Relaxed point defects in Rb2Ge2O3 (I213)

Each is one defect in a periodic cell, named by the atoms that it adds and removes. Nearby atoms may have rearranged, and its site needn't be the most stable one. Unless it was free, the lattice is the bulk crystal's, which may come from another functional.

One O vacancy (Ge16O23Rb16, charge +2), loosely relaxed in r2SCAN:
55
Lattice="-8.2865 -8.2865 0 -8.2865 0 -8.2865 0 -8.2865 -8.2865" pbc="T T T"
Ge -16.309 -16.346 -16.267
Rb -10.573 -10.317 -14.627
Rb -14.301 -14.268 -14.374
Ge -8.024 -8.514 -12.753
Ge -8.502 -12.223 -12.66
O -8.335 -10.267 -12.635
O -6.268 -8.339 -12.453
O -10.338 -12.328 -12.429
O -12.422 -10.361 -12.33
Ge -12.211 -12.219 -12.213
Ge -12.627 -8.502 -12.201
Ge -4.314 -8.501 -12.226
Rb -10.278 -14.59 -10.486
Rb -10.259 -6.299 -10.464
O -12.31 -12.435 -10.356
O -4.266 -8.285 -10.39
Rb -6.304 -6.072 -10.427
Rb -14.584 -10.515 -10.29
O -12.536 -8.308 -10.323
Rb -6.311 -10.487 -10.237
Rb -10.274 -10.276 -10.223
Ge -12.213 -12.652 -8.499
Ge -12.605 -8.072 -8.491
Ge -4.355 -8.083 -8.512
Ge -12.226 -4.349 -8.499
O -12.455 -6.225 -8.378
O -4.132 -6.224 -8.388
O -10.34 -12.54 -8.278
O -14.556 -8.243 -8.295
O -6.211 -8.203 -8.291
O -10.365 -4.245 -8.29
O -8.275 -6.202 -8.197
O -8.334 -14.593 -8.088
Ge -8.503 -12.635 -8.054
Ge -8.071 -8.066 -8.072
Ge -8.502 -4.347 -8.083
Rb -6.115 -10.438 -6.323
Rb -10.448 -10.239 -6.305
Rb -6.011 -2.308 -6.349
O -8.362 -12.465 -6.215
O -8.198 -8.277 -6.206
O -8.367 -4.118 -6.211
Rb -10.445 -6.334 -6.117
Rb -2.285 -6.262 -6.094
Rb -6.107 -6.132 -6.109
Ge -8.503 -12.226 -4.344
Ge -8.058 -8.507 -4.345
O -8.278 -10.37 -4.236
O -6.193 -8.371 -4.148
O -2.081 -4.039 -4.147
O -4.172 -2.062 -4.062
Ge -3.942 -3.937 -3.93
Rb -6.303 -6.092 -2.204
O -4.05 -4.134 -2.069
Rb -1.969 -1.982 -1.968

One Ge vacancy (Ge15O24Rb16, charge -2), relaxed in r2SCAN:
55
Lattice="-8.2865 -8.2865 0 -8.2865 0 -8.2865 0 -8.2865 -8.2865" pbc="T T T"
Rb -14.752 -14.752 -14.757
Rb -10.406 -10.26 -14.546
O -8.45 -8.374 -14.116
Ge -8.499 -12.346 -12.596
O -10.389 -12.411 -12.435
O -12.43 -10.389 -12.408
Ge -8.139 -8.601 -12.393
Ge -12.589 -8.497 -12.351
O -6.203 -8.396 -12.356
Ge -12.257 -12.257 -12.254
O -8.217 -10.546 -12.312
Ge -4.369 -8.501 -12.208
O -12.318 -8.211 -10.552
Rb -10.213 -6.269 -10.489
Rb -6.308 -6.136 -10.501
Rb -10.26 -14.544 -10.401
O -12.398 -12.43 -10.386
Rb -14.539 -10.399 -10.258
Rb -10.274 -10.271 -10.276
O -4.174 -8.31 -10.33
Rb -6.272 -10.491 -10.218
Ge -12.377 -8.133 -8.607
O -8.363 -14.094 -8.463
Ge -12.35 -12.599 -8.497
Ge -4.331 -8.07 -8.475
Ge -12.206 -4.367 -8.5
O -14.094 -8.464 -8.36
O -12.351 -6.201 -8.396
O -4.134 -6.21 -8.378
O -6.191 -8.197 -8.261
O -10.327 -4.17 -8.307
O -10.554 -12.31 -8.203
O -8.243 -6.182 -8.201
Ge -8.607 -12.378 -8.13
Ge -8.068 -8.062 -8.072
Ge -8.471 -4.324 -8.063
Rb -6.134 -10.497 -6.311
Rb -10.491 -10.212 -6.262
Rb -1.992 -6.343 -6.304
Rb -6.297 -2.004 -6.341
O -8.395 -12.357 -6.198
O -8.2 -8.258 -6.194
O -8.379 -4.141 -6.204
Rb -10.496 -6.313 -6.137
Rb -6.087 -6.088 -6.093
Ge -8.498 -12.202 -4.366
Ge -8.061 -8.468 -4.333
O -8.308 -10.322 -4.167
O -6.199 -8.377 -4.15
O -2.081 -4.049 -4.132
O -4.14 -2.084 -4.052
Ge -3.949 -3.951 -3.946
O -4.047 -4.132 -2.08
Rb -6.338 -6.306 -1.999
Rb -1.977 -1.973 -1.977

One interstitial O atom (Ge16O25Rb16, charge -2), loosely relaxed in r2SCAN:
57
Lattice="-8.2865 -8.2865 0 -8.2865 0 -8.2865 0 -8.2865 -8.2865" pbc="T T T"
Ge -16.392 -16.365 -16.376
Rb -10.49 -10.29 -14.645
O -8.315 -8.278 -14.527
Rb -14.453 -14.447 -14.372
Ge -8.5 -12.201 -12.633
Ge -8.457 -8.442 -12.61
O -5.779 -8.243 -12.561
O -8.303 -10.348 -12.534
O -10.367 -12.374 -12.447
O -12.434 -10.35 -12.355
O -10.361 -8.391 -12.442
Ge -12.287 -8.441 -12.283
Ge -12.232 -12.203 -12.247
Rb -6.28 -6.236 -10.56
Rb -10.259 -14.591 -10.463
O -12.367 -12.444 -10.383
Rb -14.598 -10.346 -10.387
Rb -6.276 -10.31 -10.421
O -12.423 -8.283 -10.365
Rb -10.206 -6.308 -10.427
Rb -10.248 -10.285 -10.239
O -4.083 -8.345 -10.249
Ge -12.253 -12.618 -8.516
Ge -12.629 -8.087 -8.515
Ge -12.224 -4.354 -8.482
Ge -4.339 -8.068 -8.437
O -12.437 -6.219 -8.351
O -4.202 -6.182 -8.367
O -8.284 -14.494 -8.253
O -10.372 -12.522 -8.319
O -14.51 -8.207 -8.298
O -6.22 -8.232 -8.306
O -10.349 -4.24 -8.275
Ge -8.098 -8.068 -8.154
O -8.228 -6.18 -8.226
Ge -8.496 -12.631 -8.113
Ge -8.469 -4.331 -8.074
O -8.39 -12.445 -6.255
Rb -10.491 -10.308 -6.341
O -8.337 -8.341 -6.338
Rb -6.153 -10.323 -6.194
Rb -2.238 -6.304 -6.166
O -8.354 -4.159 -6.208
Rb -6.12 -2.037 -6.201
Rb -10.457 -6.314 -6.144
Rb -6.151 -6.22 -6.037
Ge -8.508 -12.261 -4.378
Ge -8.344 -8.485 -4.387
O -8.407 -10.418 -4.256
O -2.071 -4.208 -4.148
O -4.007 -2.121 -4.051
O -6.618 -8.266 -4.045
Ge -3.921 -3.963 -3.927
Ge -4.062 -0.188 -3.914
Rb -6.273 -6.17 -2.227
O -4.053 -4.153 -2.051
Rb -1.935 -2.025 -1.962

One interstitial Rb atom (Ge16O24Rb17, charge +1), loosely relaxed in r2SCAN:
57
Lattice="-8.2865 -8.2865 0 -8.2865 0 -8.2865 0 -8.2865 -8.2865" pbc="T T T"
Ge -16.382 -16.349 -16.238
Rb -10.49 -10.358 -14.667
Rb -13.92 -14.387 -14.595
O -8.206 -8.669 -14.462
Rb -8.289 -6.235 -13.047
Ge -8.082 -9.03 -12.584
O -10.344 -12.303 -12.486
O -7.808 -10.83 -12.477
O -12.438 -10.361 -12.432
O -6.315 -8.385 -12.376
Ge -12.21 -12.21 -12.261
Ge -12.649 -8.51 -12.262
Ge -4.426 -8.502 -12.285
Rb -10.249 -14.573 -10.458
Rb -10.341 -6.406 -10.46
O -12.293 -12.363 -10.396
O -12.563 -8.362 -10.397
O -4.218 -8.222 -10.444
Rb -6.232 -6.024 -10.444
Rb -14.636 -10.382 -10.275
Rb -10.227 -10.335 -10.264
Rb -6.223 -10.541 -10.172
Ge -12.21 -12.576 -8.551
Ge -12.648 -8.139 -8.553
Ge -4.383 -8.033 -8.597
Ge -12.189 -4.394 -8.605
O -12.329 -6.276 -8.495
O -4.238 -6.152 -8.48
O -6.226 -8.187 -8.392
O -8.291 -6.214 -8.401
O -10.349 -4.234 -8.397
O -10.342 -12.57 -8.256
O -14.517 -8.138 -8.262
Ge -8.089 -8.067 -8.182
Ge -8.486 -4.359 -8.187
Ge -8.477 -12.661 -7.953
O -8.293 -14.506 -7.553
Rb -6.094 -10.349 -6.38
Rb -10.535 -10.15 -6.41
Rb -6.033 -2.269 -6.411
O -8.174 -8.192 -6.319
Rb -2.644 -6.321 -6.288
O -8.406 -4.227 -6.325
O -8.361 -12.061 -6.174
Rb -10.428 -6.344 -6.232
Rb -6.149 -6.085 -6.224
Ge -8.086 -8.179 -4.443
Ge -8.488 -4.252 -4.449
Ge -8.495 -11.698 -4.296
O -8.748 -9.896 -4.193
O -6.228 -8.4 -4.2
O -1.98 -4.046 -4.106
O -4.135 -2.065 -4.058
Ge -3.868 -3.918 -4.007
Rb -6.324 -6.142 -2.174
O -4.066 -4.2 -2.165
Rb -2.058 -1.881 -1.888

One interstitial Ge atom (Ge17O24Rb16, charge +2), relaxed in r2SCAN:
57
Lattice="-8.2865 -8.2865 0 -8.2865 0 -8.2865 0 -8.2865 -8.2865" pbc="T T T"
Rb -10.429 -10.156 -14.598
O -7.801 -8.072 -14.538
Rb -13.971 -14.447 -14.4
Ge -8.455 -12.164 -12.675
O -8.227 -10.283 -12.563
O -10.297 -12.293 -12.459
Ge -7.954 -8.47 -12.53
O -12.422 -10.376 -12.426
Ge -12.159 -12.22 -12.278
Ge -12.674 -8.538 -12.284
O -6.151 -8.343 -12.279
Ge -4.275 -8.367 -12.094
Rb -10.262 -14.594 -10.487
Rb -10.24 -6.285 -10.509
O -12.242 -12.38 -10.41
Rb -14.531 -10.546 -10.354
O -12.407 -8.307 -10.442
Rb -6.352 -6.061 -10.426
Rb -10.219 -10.247 -10.307
Rb -6.298 -10.401 -10.167
O -4.158 -8.299 -10.241
Ge -12.212 -12.546 -8.58
Ge -12.457 -8.084 -8.602
O -14.343 -8.213 -8.45
O -12.317 -6.222 -8.485
O -4.335 -6.068 -8.473
Ge -4.38 -7.956 -8.425
Ge -12.172 -4.338 -8.425
O -6.241 -8.174 -8.258
O -10.33 -4.141 -8.26
O -10.294 -12.601 -8.234
Ge -16.107 -8.315 -8.213
O -8.377 -6.234 -8.175
O -8.344 -14.695 -8.143
Ge -8.485 -12.698 -8.094
Ge -8.11 -8.099 -8.101
Ge -8.488 -4.338 -8.106
Rb -6.074 -10.489 -6.361
Rb -10.487 -10.252 -6.335
Ge -0.739 -6.6 -6.33
O -8.334 -4.031 -6.251
Rb -5.982 -2.169 -6.251
O -8.297 -13.051 -6.169
O -8.272 -8.357 -6.227
Rb -10.407 -6.296 -6.111
Rb -6.555 -6.173 -6.037
Rb -3.521 -5.882 -5.873
O -8.206 -10.566 -4.452
Ge -8.123 -8.667 -4.377
Ge -0.308 -4.061 -4.238
O -2.162 -4.044 -4.195
O -6.282 -8.44 -4.115
O -3.983 -1.898 -4.02
Ge -4.008 -3.728 -3.786
Rb -6.213 -6.093 -2.215
O -4.025 -3.941 -1.957
Rb -1.914 -1.926 -1.912

Rb in place of one Ge atom (Ge15O24Rb17, charge -1), relaxed in r2SCAN:
56
Lattice="-8.2865 -8.2865 0 -8.2865 0 -8.2865 0 -8.2865 -8.2865" pbc="T T T"
Rb -14.636 -14.637 -14.64
Rb -10.478 -10.302 -14.473
O -8.418 -8.376 -14.159
Ge -8.485 -12.31 -12.604
O -10.377 -12.38 -12.45
O -12.441 -10.382 -12.378
Ge -8.122 -8.582 -12.416
O -6.196 -8.37 -12.362
O -8.206 -10.509 -12.312
Ge -12.594 -8.489 -12.313
Ge -12.243 -12.249 -12.245
Ge -4.36 -8.495 -12.208
Rb -10.298 -14.47 -10.479
O -12.316 -8.204 -10.513
Rb -10.191 -6.275 -10.454
Rb -6.303 -6.136 -10.469
O -12.363 -12.446 -10.379
Rb -14.464 -10.479 -10.304
Rb -10.252 -10.254 -10.254
O -4.158 -8.294 -10.334
Rb -6.275 -10.457 -10.196
Ge -12.407 -8.127 -8.586
Ge -12.308 -12.607 -8.488
Ge -4.294 -8.063 -8.474
Ge -12.208 -4.365 -8.492
O -8.376 -14.149 -8.422
O -14.149 -8.427 -8.376
O -12.353 -6.203 -8.372
O -4.075 -6.213 -8.359
O -10.332 -4.158 -8.292
O -10.511 -12.311 -8.196
O -6.154 -8.175 -8.23
O -8.214 -6.148 -8.179
Ge -8.582 -12.408 -8.12
Ge -8.47 -4.291 -8.058
Ge -8.034 -8.031 -8.041
Rb -6.133 -10.467 -6.309
Rb -10.455 -10.192 -6.272
Rb -6.175 -2.059 -6.269
O -8.369 -12.361 -6.196
O -8.18 -8.229 -6.161
Rb -2.053 -6.27 -6.177
O -8.357 -4.085 -6.207
Rb -10.464 -6.31 -6.139
Rb -6.08 -6.082 -6.088
Ge -8.49 -12.205 -4.361
Ge -8.051 -8.468 -4.3
O -8.294 -10.328 -4.154
O -2.085 -4.059 -4.155
O -6.198 -8.358 -4.099
O -4.16 -2.091 -4.057
Ge -3.956 -3.961 -3.954
Rb -6.267 -6.18 -2.061
O -4.055 -4.157 -2.085
Rb -2.092 -2.09 -2.088
Rb -0.171 -0.175 -0.184

Ge in place of one Rb atom (Ge17O24Rb15, charge +1), relaxed in r2SCAN:
56
Lattice="-8.2865 -8.2865 0 -8.2865 0 -8.2865 0 -8.2865 -8.2865" pbc="T T T"
Ge -16.379 -16.356 -16.265
Rb -10.515 -10.296 -14.615
Ge -14.614 -15.191 -14.312
O -8.11 -7.811 -14.324
O -6.104 -8.273 -12.853
Ge -8.48 -12.216 -12.657
O -8.24 -10.3 -12.708
Ge -8.027 -8.512 -12.504
O -10.324 -12.286 -12.428
O -12.429 -10.34 -12.338
Ge -12.217 -12.217 -12.245
Ge -12.683 -8.507 -12.103
Rb -10.304 -14.597 -10.542
O -4.363 -8.277 -10.461
Rb -10.23 -6.316 -10.475
Rb -6.306 -6.095 -10.516
O -12.364 -12.427 -10.383
Rb -14.64 -10.563 -10.284
Rb -10.273 -10.28 -10.254
Rb -6.289 -10.518 -10.23
O -12.753 -8.421 -10.191
Ge -4.361 -8.092 -8.57
Ge -12.216 -12.657 -8.535
O -12.283 -6.244 -8.452
Ge -12.186 -4.369 -8.485
O -10.348 -12.535 -8.381
Ge -12.533 -8.053 -8.395
O -4.166 -6.236 -8.43
O -8.444 -14.615 -8.338
O -6.2 -8.26 -8.291
O -10.317 -4.205 -8.306
O -8.284 -6.258 -8.22
Ge -8.503 -12.706 -8.096
Ge -8.068 -8.121 -8.078
Ge -8.466 -4.396 -8.079
O -14.444 -7.957 -7.691
Rb -6.057 -2.367 -6.351
O -8.501 -12.498 -6.259
Rb -6.124 -10.616 -6.311
Rb -10.431 -10.311 -6.331
O -8.188 -8.328 -6.218
O -8.361 -4.209 -6.205
Rb -10.468 -6.304 -6.107
Rb -2.304 -6.259 -6.129
Rb -6.117 -6.186 -6.12
Ge -8.501 -12.311 -4.398
Ge -8.086 -8.573 -4.364
O -8.239 -10.447 -4.256
O -6.229 -8.378 -4.12
O -2.086 -4.074 -4.124
O -4.199 -2.092 -4.086
Ge -4.209 -0.242 -3.998
Ge -3.941 -3.968 -3.924
Rb -6.301 -6.105 -2.133
O -4.058 -4.127 -2.065
Rb -1.944 -2.01 -1.992
